Relaxed structures from a DFT study of the recoil ejection of Al from the surface of bare Al(111)

They can include metastable forms, forms that only their symmetry keeps from distorting, and reference structures, such as a clean host or a free molecule. Many lattices were held, and may come from another functional. Learned potentials proposed many of the starting structures, and made any amorphous part.

A slab (60 Al atoms), relaxed in r2SCAN with the first 24 atoms held:
60
Lattice="9.7696 0 0 -4.8848 8.4608 0 0 0 23.3" pbc="T T F"
Al 3.256 0 2
Al 8.141 0 2
Al 0.814 1.41 2
Al 5.699 1.41 2
Al -1.628 2.82 2
Al 3.257 2.82 2
Al 0.814 4.23 2
Al 5.699 4.23 2
Al -1.628 5.641 2
Al 3.256 5.641 2
Al -4.071 7.051 2
Al 0.814 7.051 2
Al 1.628 0 4.303
Al 6.513 0 4.303
Al -0.814 1.41 4.303
Al 4.071 1.41 4.303
Al 1.628 2.82 4.303
Al 6.513 2.82 4.303
Al -0.814 4.23 4.303
Al 4.071 4.23 4.303
Al -3.256 5.641 4.303
Al 1.628 5.641 4.303
Al -0.814 7.051 4.303
Al 4.071 7.051 4.303
Al 2.439 1.405 6.67
Al 7.324 1.405 6.67
Al -0.003 2.815 6.67
Al 4.882 2.815 6.67
Al 2.439 4.225 6.67
Al 7.324 4.225 6.67
Al -0.003 5.635 6.67
Al 4.882 5.635 6.67
Al -2.445 7.046 6.67
Al 2.439 7.046 6.67
Al -0.003 8.456 6.67
Al 4.882 8.455 6.67
Al 0.806 1.396 9.029
Al 5.691 1.396 9.029
Al 3.248 2.807 9.03
Al 8.134 2.806 9.028
Al 0.805 4.217 9.029
Al 5.691 4.217 9.029
Al -1.636 5.627 9.028
Al 3.248 5.627 9.029
Al 0.806 7.037 9.029
Al 5.691 7.037 9.029
Al -1.636 8.447 9.029
Al 3.249 8.447 9.029
Al 4.067 1.404 11.379
Al 8.952 1.403 11.38
Al 1.624 2.814 11.38
Al 6.51 2.814 11.378
Al -0.818 4.224 11.379
Al 4.067 4.224 11.379
Al 1.624 5.634 11.379
Al 6.51 5.634 11.379
Al -0.818 7.044 11.379
Al 4.067 7.044 11.379
Al -3.26 8.454 11.38
Al 1.625 8.454 11.38
